Relaxed structures: Fm-3m MgS(100) on Cmc21 BaZnF4(110)

6 cells of MgS(100) on 2 of BaZnF4(110), with [011] along [1-10]; the film is strained by +4.9% and +1.9% in the plane and −1.7% along its normal. The learned potential PET-MAD placed the film on the substrate, for up to three pairs of terminations. DFT then relaxed up to 6 Å on each side of the interface, with the rest of the substrate held and the rest of the film rigid, and the same atoms of each slab alone.

The interface (20 Ba, 80 F, 42 Mg, 42 S and 20 Zn atoms), relaxed in r2SCAN+rVV10:
204
Lattice="0 7.4665 0 -11.5294 0 0 0 0 51.2" pbc="T T F"
F -8.756 2.723 6.854
F -2.992 2.723 6.854
Zn -8.714 1.023 7.574
Zn -2.949 1.023 7.574
F -10.012 7.115 7.733
F -4.247 7.115 7.733
F -7.285 7.26 7.684
F -1.521 7.26 7.684
Ba -8.542 4.802 8.439
Ba -2.778 4.802 8.439
F -6.173 3.62 8.946
F -0.409 3.62 8.946
F -8.876 1.682 9.47
F -3.112 1.682 9.47
Ba -5.768 0.742 9.658
Ba -0.003 0.742 9.658
F -10.16 5.626 10.318
F -4.395 5.626 10.318
F -7.146 6.074 10.295
F -1.381 6.074 10.295
Zn -5.975 4.506 10.742
Zn -0.21 4.506 10.742
F -7.898 3.753 11.063
F -2.133 3.753 11.063
F -10.711 2.929 11.313
F -4.947 2.929 11.313
Zn -8.854 2.103 11.536
Zn -3.089 2.103 11.536
F -7.285 0.969 11.808
F -1.521 0.969 11.808
F -10.053 0.549 11.908
F -4.288 0.549 11.908
Ba -8.667 5.901 12.551
Ba -2.902 5.901 12.551
F -6.011 4.965 12.85
F -0.246 4.965 12.85
F -8.893 2.837 13.476
F -3.128 2.837 13.476
Ba -5.775 1.911 13.748
Ba -0.01 1.911 13.748
F -7.172 7.247 14.375
F -1.407 7.247 14.375
F -10.175 6.859 14.489
F -4.411 6.859 14.489
Zn -5.973 5.725 14.822
Zn -0.208 5.725 14.822
F -7.834 4.879 15.071
F -2.069 4.879 15.071
F -10.716 4.112 15.297
F -4.951 4.112 15.297
Zn -8.855 3.266 15.545
Zn -3.091 3.266 15.545
F -7.293 2.132 15.879
F -1.528 2.132 15.879
F -10.054 1.744 15.993
F -4.289 1.744 15.993
Ba -8.657 7.08 16.619
Ba -2.893 7.08 16.619
F -6.011 6.153 16.892
F -0.246 6.153 16.892
F -8.893 4.026 17.517
F -3.128 4.026 17.517
Ba -5.775 3.099 17.79
Ba -0.01 3.099 17.79
F -7.172 0.969 18.416
F -1.407 0.969 18.416
F -10.175 0.581 18.53
F -4.411 0.581 18.53
Zn -5.973 6.913 18.864
Zn -0.208 6.913 18.864
F -7.834 6.067 19.113
F -2.069 6.067 19.113
F -10.716 5.3 19.338
F -4.951 5.3 19.338
Zn -8.855 4.454 19.587
Zn -3.091 4.454 19.587
F -7.293 3.32 19.921
F -1.528 3.32 19.921
F -10.054 2.932 20.035
F -4.289 2.932 20.035
Ba -8.657 0.802 20.661
Ba -2.893 0.802 20.661
F -6.011 7.342 20.933
F -0.246 7.342 20.933
F -8.893 5.214 21.559
F -3.128 5.214 21.559
Ba -5.769 4.276 21.847
Ba -0.048 4.307 21.853
F -7.111 2.145 22.441
F -10.213 1.817 22.493
F -1.463 2.158 22.567
F -4.323 1.627 22.737
Zn -5.95 0.597 22.884
Zn -0.221 0.672 22.858
F -1.967 7.184 23.141
F -7.81 7.276 23.097
F -5.044 6.389 23.339
F -10.726 6.554 23.364
Zn -3.074 5.57 23.632
Zn -8.851 5.7 23.644
F -10.056 4.162 24.01
F -7.311 4.516 23.965
F -1.508 4.453 24.083
F -4.237 4.004 24.164
Ba -8.704 2.015 24.583
F -6.117 1.177 25.014
F -11.501 1.35 24.987
Ba -2.917 1.759 25.014
F -3.252 6.517 25.332
F -8.957 6.564 25.478
Ba -5.737 5.47 25.844
Ba -11.466 5.487 25.854
F -7.421 3.297 26.515
F -9.939 3.231 26.599
Zn -11.371 1.757 26.912
Zn -6.11 1.76 26.921
F -1.051 0.081 27.045
F -4.741 3.214 27.005
F -1.161 3.257 26.979
F -4.929 0.133 27.134
Mg -8.688 3.514 28.225
S -7.035 1.534 28.941
S -10.639 5.291 28.899
S -6.812 5.328 28.88
S -2.968 5.403 28.929
S -10.556 1.467 28.958
Mg -4.686 3.554 29.003
Mg -1.226 3.555 28.992
Mg -4.779 7.243 29.043
Mg -1.149 7.255 29.005
S -2.965 1.65 29.061
Mg -8.746 7.034 29.125
Mg -2.964 1.598 31.543
S -8.742 3.451 31.543
S -4.922 3.478 31.509
S -1.03 3.476 31.514
Mg -10.627 5.276 31.496
Mg -6.854 5.277 31.488
Mg -2.967 5.374 31.514
S -4.934 7.21 31.529
S -1.026 7.196 31.529
Mg -10.633 1.646 31.556
Mg -6.858 1.65 31.552
S -8.742 7.193 31.563
S -10.661 1.601 34.081
S -6.818 1.601 34.081
S -2.975 1.601 34.081
Mg -8.739 3.468 34.081
Mg -4.896 3.468 34.081
Mg -1.053 3.468 34.081
S -10.661 5.334 34.081
S -6.818 5.334 34.081
S -2.975 5.334 34.081
Mg -8.739 7.201 34.081
Mg -4.896 7.201 34.081
Mg -1.053 7.201 34.081
Mg -10.661 1.601 36.627
Mg -6.818 1.601 36.627
Mg -2.975 1.601 36.627
S -8.739 3.468 36.627
S -4.896 3.468 36.627
S -1.053 3.468 36.627
Mg -10.661 5.334 36.627
Mg -6.818 5.334 36.627
Mg -2.975 5.334 36.627
S -8.739 7.201 36.627
S -4.896 7.201 36.627
S -1.053 7.201 36.627
S -10.661 1.601 39.173
S -6.818 1.601 39.173
S -2.975 1.601 39.173
Mg -8.739 3.468 39.173
Mg -4.896 3.468 39.173
Mg -1.053 3.468 39.173
S -10.661 5.334 39.173
S -6.818 5.334 39.173
S -2.975 5.334 39.173
Mg -8.739 7.201 39.173
Mg -4.896 7.201 39.173
Mg -1.053 7.201 39.173
S -8.741 3.464 41.693
S -4.897 3.464 41.693
S -1.054 3.464 41.693
S -8.741 7.197 41.693
S -4.897 7.197 41.693
S -1.054 7.197 41.693
Mg -10.657 1.602 41.762
Mg -6.814 1.602 41.762
Mg -2.971 1.602 41.762
Mg -10.657 5.335 41.762
Mg -6.814 5.335 41.762
Mg -2.971 5.335 41.762
Mg -8.741 3.469 44.16
Mg -4.897 3.469 44.16
Mg -1.054 3.469 44.16
Mg -8.741 7.202 44.16
Mg -4.897 7.202 44.16
Mg -1.054 7.202 44.16
S -10.662 1.598 44.334
S -6.818 1.598 44.334
S -2.975 1.598 44.334
S -10.662 5.331 44.334
S -6.818 5.331 44.334
S -2.975 5.331 44.334

The strained slab of Fm-3m MgS(100) alone (42 Mg and 42 S atoms), relaxed in r2SCAN+rVV10:
84
Lattice="0 7.4665 0 -11.5294 0 0 0 0 28.8" pbc="T T F"
S -10.645 1.604 6.693
S -6.802 1.604 6.693
S -2.958 1.604 6.693
S -10.645 5.337 6.693
S -6.802 5.337 6.693
S -2.958 5.337 6.693
Mg -8.725 3.474 6.868
Mg -4.882 3.474 6.868
Mg -1.039 3.474 6.868
Mg -8.725 7.207 6.868
Mg -4.882 7.207 6.868
Mg -1.039 7.207 6.868
Mg -10.644 1.606 9.265
Mg -6.801 1.606 9.265
Mg -2.958 1.606 9.265
S -8.722 3.471 9.335
S -4.879 3.471 9.335
S -1.036 3.471 9.335
Mg -10.644 5.34 9.265
Mg -6.801 5.34 9.265
Mg -2.958 5.34 9.265
S -8.722 7.204 9.335
S -4.879 7.204 9.335
S -1.036 7.204 9.335
S -10.643 1.608 11.854
S -6.8 1.608 11.854
S -2.957 1.608 11.854
Mg -8.722 3.474 11.854
Mg -4.879 3.474 11.854
Mg -1.036 3.474 11.854
S -10.643 5.341 11.854
S -6.8 5.341 11.854
S -2.957 5.341 11.854
Mg -8.722 7.208 11.854
Mg -4.879 7.208 11.854
Mg -1.036 7.208 11.854
Mg -10.643 1.608 14.4
Mg -6.8 1.608 14.4
Mg -2.957 1.608 14.4
S -8.722 3.474 14.4
S -4.879 3.474 14.4
S -1.036 3.474 14.4
Mg -10.643 5.341 14.4
Mg -6.8 5.341 14.4
Mg -2.957 5.341 14.4
S -8.722 7.208 14.4
S -4.879 7.208 14.4
S -1.036 7.208 14.4
S -10.643 1.608 16.946
S -6.8 1.608 16.946
S -2.957 1.608 16.946
Mg -8.722 3.474 16.946
Mg -4.879 3.474 16.946
Mg -1.036 3.474 16.946
S -10.643 5.341 16.946
S -6.8 5.341 16.946
S -2.957 5.341 16.946
Mg -8.722 7.208 16.946
Mg -4.879 7.208 16.946
Mg -1.036 7.208 16.946
Mg -10.64 1.609 19.535
Mg -6.797 1.609 19.535
Mg -2.954 1.609 19.535
S -8.723 3.471 19.466
S -4.88 3.471 19.466
S -1.037 3.471 19.466
Mg -10.64 5.342 19.535
Mg -6.797 5.342 19.535
Mg -2.954 5.342 19.535
S -8.723 7.204 19.466
S -4.88 7.204 19.466
S -1.037 7.204 19.466
Mg -8.723 3.475 21.932
Mg -4.88 3.475 21.932
Mg -1.037 3.475 21.932
Mg -8.723 7.209 21.932
Mg -4.88 7.209 21.932
Mg -1.037 7.209 21.932
S -10.644 1.604 22.107
S -6.801 1.604 22.107
S -2.958 1.604 22.107
S -10.644 5.338 22.107
S -6.801 5.338 22.107
S -2.958 5.338 22.107

The interface (20 Ba, 80 F, 42 Mg, 42 S and 20 Zn atoms), relaxed in r2SCAN+rVV10:
204
Lattice="0 7.4665 0 -11.5294 0 0 0 0 50.4" pbc="T T F"
F -8.895 0.116 6.783
F -3.13 0.116 6.783
Ba -11.444 6.824 7.035
Ba -5.679 6.824 7.035
F -7.133 4.8 7.447
F -1.368 4.8 7.447
F -10.255 4.52 7.557
F -4.491 4.52 7.557
Zn -5.959 3.393 8.101
Zn -0.194 3.393 8.101
F -10.726 1.719 8.228
F -4.962 1.719 8.228
F -7.652 2.395 8.332
F -1.887 2.395 8.332
Zn -8.811 0.856 8.61
Zn -3.047 0.856 8.61
F -7.247 7.144 9.048
F -1.483 7.144 9.048
F -10.06 6.858 9.221
F -4.296 6.858 9.221
Ba -8.661 4.675 9.68
Ba -2.896 4.675 9.68
F -5.937 3.765 10.073
F -0.172 3.765 10.073
F -8.945 1.666 10.632
F -3.18 1.666 10.632
Ba -5.782 0.733 10.95
Ba -0.017 0.733 10.95
F -7.165 6.037 11.559
F -1.4 6.037 11.559
F -10.153 5.623 11.676
F -4.388 5.623 11.676
Zn -5.973 4.536 12.021
Zn -0.208 4.536 12.021
F -7.834 3.69 12.27
F -2.069 3.69 12.27
F -10.716 2.923 12.496
F -4.951 2.923 12.496
Zn -8.855 2.077 12.745
Zn -3.091 2.077 12.745
F -7.293 0.943 13.078
F -1.528 0.943 13.078
F -10.054 0.555 13.192
F -4.289 0.555 13.192
Ba -8.657 5.891 13.819
Ba -2.893 5.891 13.819
F -6.011 4.965 14.091
F -0.246 4.965 14.091
F -8.893 2.837 14.717
F -3.128 2.837 14.717
Ba -5.775 1.911 14.989
Ba -0.01 1.911 14.989
F -7.172 7.247 15.616
F -1.407 7.247 15.616
F -10.175 6.859 15.73
F -4.411 6.859 15.73
Zn -5.973 5.725 16.063
Zn -0.208 5.725 16.063
F -7.834 4.879 16.312
F -2.069 4.879 16.312
F -10.716 4.112 16.537
F -4.951 4.112 16.537
Zn -8.855 3.266 16.786
Zn -3.091 3.266 16.786
F -7.293 2.132 17.12
F -1.528 2.132 17.12
F -10.054 1.744 17.234
F -4.289 1.744 17.234
Ba -8.657 7.08 17.86
Ba -2.893 7.08 17.86
F -6.011 6.153 18.133
F -0.246 6.153 18.133
F -8.893 4.026 18.758
F -3.128 4.026 18.758
Ba -5.775 3.099 19.031
Ba -0.01 3.099 19.031
F -7.172 0.969 19.657
F -1.407 0.969 19.657
F -10.175 0.581 19.771
F -4.411 0.581 19.771
Zn -5.973 6.913 20.105
Zn -0.208 6.913 20.105
F -7.834 6.067 20.354
F -2.069 6.067 20.354
F -10.716 5.3 20.579
F -4.951 5.3 20.579
Zn -8.855 4.454 20.828
Zn -3.091 4.454 20.828
F -7.253 3.34 21.121
F -10.049 2.921 21.178
F -1.497 3.405 21.196
F -4.287 2.986 21.366
Ba -8.613 0.824 21.859
Ba -2.949 0.787 21.912
F -0.316 7.24 22.21
F -6.036 7.303 22.174
F -3.173 5.407 22.722
F -8.783 4.795 22.864
Ba -11.455 4.412 23.071
Ba -5.94 4.549 23.105
F -10.26 1.899 23.576
F -1.298 2.13 23.586
F -7.109 2.207 23.609
F -4.47 1.759 23.873
Zn -0.121 0.59 24.139
Zn -6.047 0.667 24.311
F -10.397 6.597 24.436
F -7.81 7.122 24.388
F -4.822 6.676 24.625
F -1.996 7.344 24.59
Zn -3.102 5.722 24.715
F -1.597 4.569 25.085
F -4.279 4.239 25.192
Ba -8.799 2.531 25.484
Ba -2.737 2.299 25.646
Zn -8.935 6.175 25.753
F -7.394 4.776 26.046
F -11.189 1.292 26.091
F -10.305 4.598 26.116
F -6.651 1.229 26.22
S -8.992 6.852 27.931
Mg -6.887 4.705 28.01
Mg -11.077 1.04 28.068
Mg -10.767 4.698 28.058
S -1.394 6.713 28.137
Mg -6.806 1.052 28.162
S -4.857 2.873 28.225
S -5.047 6.563 28.207
S -1.218 3.032 28.283
S -8.788 2.963 28.382
Mg -3.122 4.819 28.461
Mg -3.29 0.831 28.616
S -10.806 1.052 30.734
S -6.975 4.806 30.743
S -10.787 4.856 30.731
S -6.958 1.021 30.759
Mg -8.882 2.927 30.814
Mg -5.054 2.94 30.785
Mg -1.157 2.954 30.794
Mg -5.126 6.601 30.81
Mg -8.896 6.669 30.778
Mg -1.159 6.668 30.764
S -3.111 1.074 30.932
S -3.121 4.814 30.885
Mg -10.808 1.065 33.355
Mg -6.965 1.065 33.355
Mg -3.122 1.065 33.355
S -8.886 2.931 33.355
S -5.043 2.931 33.355
S -1.2 2.931 33.355
Mg -10.808 4.798 33.355
Mg -6.965 4.798 33.355
Mg -3.122 4.798 33.355
S -8.886 6.665 33.355
S -5.043 6.665 33.355
S -1.2 6.665 33.355
S -10.808 1.065 35.902
S -6.965 1.065 35.902
S -3.122 1.065 35.902
Mg -8.886 2.931 35.902
Mg -5.043 2.931 35.902
Mg -1.2 2.931 35.902
S -10.808 4.798 35.902
S -6.965 4.798 35.902
S -3.122 4.798 35.902
Mg -8.886 6.665 35.902
Mg -5.043 6.665 35.902
Mg -1.2 6.665 35.902
Mg -10.808 1.065 38.448
Mg -6.965 1.065 38.448
Mg -3.122 1.065 38.448
S -8.886 2.931 38.448
S -5.043 2.931 38.448
S -1.2 2.931 38.448
Mg -10.808 4.798 38.448
Mg -6.965 4.798 38.448
Mg -3.122 4.798 38.448
S -8.886 6.665 38.448
S -5.043 6.665 38.448
S -1.2 6.665 38.448
S -10.809 1.061 40.967
S -6.966 1.061 40.967
S -3.123 1.061 40.967
Mg -8.883 2.932 41.036
Mg -5.04 2.932 41.036
Mg -1.197 2.932 41.036
S -10.809 4.794 40.967
S -6.966 4.794 40.967
S -3.123 4.794 40.967
Mg -8.883 6.666 41.036
Mg -5.04 6.666 41.036
Mg -1.197 6.666 41.036
Mg -10.809 1.066 43.434
Mg -6.966 1.066 43.434
Mg -3.123 1.066 43.434
Mg -10.809 4.799 43.434
Mg -6.966 4.799 43.434
Mg -3.123 4.799 43.434
S -8.887 2.928 43.608
S -5.044 2.928 43.608
S -1.201 2.928 43.608
S -8.887 6.661 43.608
S -5.044 6.661 43.608
S -1.201 6.661 43.608
